Relaxed point defects in La4Ti3O12 (R-3)

Each is one defect in a periodic cell, named by the atoms that it adds and removes. Nearby atoms may have rearranged, and its site needn't be the most stable one. Unless it was free, the lattice is the bulk crystal's, which may come from another functional.

One interstitial H atom (HLa16O48Ti12, charge +1), loosely relaxed in r2SCAN:
77
Lattice="-5.5623 -3.2114 8.7376 0 6.4228 8.7376 -5.5623 3.2114 -8.7376" pbc="T T T"
La -5.622 3.226 -5.19
O -4.426 2.036 -3.16
O -7.116 2.779 -3.184
O -5.158 4.78 -3.186
Ti -8.35 1.624 -2.377
Ti -5.543 6.429 -2.38
Ti -2.891 1.529 -2.26
La -5.561 3.24 -1.195
O -3.033 3.261 -1.182
O -9.542 0.548 -1.052
O -6.742 1.1 -1.076
O -1.177 1.121 -1.08
O -8.674 3.22 -1.075
O -6.794 5.357 -1.084
O -5.867 8.066 -1.125
O -3.928 0.539 -0.989
O -4.01 5.928 -1.029
Ti -8.339 4.807 0.008
O -5.217 1.561 1.126
O -7.091 3.725 1.061
O -4.301 4.239 1.061
La -8.365 1.618 1.211
La -2.749 1.607 1.224
La -5.546 6.403 1.199
Ti -5.557 3.206 2.375
O -8.793 0.037 3.2
O -3.047 0.035 3.203
O -6.796 2.062 3.194
O -1.241 2.124 3.242
O -9.509 2.742 3.214
O -3.973 2.676 3.229
O -5.916 4.844 3.19
O -4.016 6.887 3.221
O -6.734 7.505 3.215
La -5.405 0.079 3.418
La -8.344 4.823 3.512
La -2.782 4.815 3.533
H -7.199 -1.172 4.563
La -8.338 1.62 5.172
La -5.589 6.378 5.205
La -2.785 1.636 5.272
O -7.154 -0.56 5.379
O -4.383 -1.1 5.534
O -5.231 1.552 5.549
O -7.151 3.722 5.521
O -1.586 3.718 5.537
O -9.865 4.338 5.525
O -4.308 4.322 5.525
O -7.985 6.399 5.547
O -2.408 6.395 5.571
Ti -5.562 3.211 6.357
La -8.336 4.829 7.534
La -2.765 4.78 7.549
La -5.553 0.023 7.551
O -5.852 4.857 7.632
O -6.77 2.181 7.694
O -3.997 2.676 7.65
Ti -5.559 -3.202 8.738
Ti -8.316 1.621 8.743
Ti -5.598 6.414 8.757
O -7.078 0.491 9.785
O -4.327 1.081 9.818
O -2.453 3.199 9.828
O -9.855 5.282 9.774
O -7.114 5.894 9.815
O -1.535 5.868 9.791
O -5.242 -1.652 9.882
O -7.989 3.157 9.899
O -4.347 5.336 9.863
La -5.558 3.221 9.967
Ti -5.563 0.017 11.135
Ti -8.398 4.832 11.111
Ti -2.76 4.789 11.111
O -5.943 1.67 11.937
O -4.007 3.682 11.956
O -6.765 4.443 12.045
La -5.537 3.201 13.99

One interstitial H atom (HLa16O48Ti12, charge -1), loosely relaxed in r2SCAN:
77
Lattice="-5.5623 -3.2114 8.7376 0 6.4228 8.7376 -5.5623 3.2114 -8.7376" pbc="T T T"
La -5.564 3.215 -5.195
O -4.42 2.094 -3.194
O -7.165 2.732 -3.197
O -5.263 4.779 -3.164
Ti -8.39 1.626 -2.35
Ti -2.789 1.616 -2.382
Ti -5.597 6.45 -2.357
H -7.644 4.366 -1.634
La -5.583 3.264 -1.218
O -9.614 0.449 -1.136
O -3.996 0.528 -1.063
O -6.76 1.064 -1.096
O -3.101 3.254 -1.125
O -1.271 1.155 -1.044
O -8.843 2.905 -0.866
O -6.459 5.728 -0.764
Ti -8.274 4.785 -0.119
Ti -5.559 0.004 -0.008
Ti -2.797 4.842 -0.004
O -7.027 3.686 0.95
O -4.319 4.326 1.04
O -5.211 1.565 1.107
La -8.369 1.608 1.184
La -2.772 1.603 1.159
La -5.605 6.447 1.292
Ti -5.582 3.211 2.346
O -3.213 0.042 3.142
O -8.732 0.016 3.21
O -6.817 2.093 3.172
O -1.247 2.052 3.179
O -9.548 2.685 3.222
O -3.951 2.779 3.154
O -5.993 4.845 3.178
O -4.019 6.904 3.245
O -6.769 7.566 3.232
La -5.633 -0.029 3.487
La -8.409 4.824 3.491
La -2.773 4.866 3.536
La -2.854 1.597 5.087
La -8.382 1.639 5.235
La -5.615 6.422 5.252
O -4.4 -1.064 5.528
O -7.142 -0.461 5.502
O -5.261 1.585 5.474
O -7.171 3.705 5.52
O -1.638 3.654 5.541
O -9.884 4.35 5.504
O -4.339 4.363 5.508
O -7.99 6.38 5.539
O -2.392 6.387 5.556
Ti -5.579 3.204 6.336
O -9.387 2.695 7.522
La -8.324 4.833 7.516
La -2.777 4.812 7.534
O -0.35 5.005 7.471
La -5.595 0.012 7.555
O -3.926 2.636 7.578
O -5.865 4.84 7.617
O -6.685 2.178 7.715
Ti -0.005 6.419 8.722
O -5.255 -1.644 9.832
O -7.087 0.505 9.781
O -4.302 1.071 9.831
O -8.028 3.195 9.838
O -9.908 5.323 9.788
O -4.342 5.28 9.787
O -1.568 5.835 9.768
O -7.11 5.9 9.825
O -2.528 3.144 9.904
La -5.545 3.171 9.927
Ti -5.568 -0.005 11.091
Ti -8.355 4.813 11.11
Ti -2.82 4.793 11.099
O -5.94 1.623 11.94
O -6.768 4.296 11.941
O -4.053 3.703 11.988
La -5.535 3.214 14.016
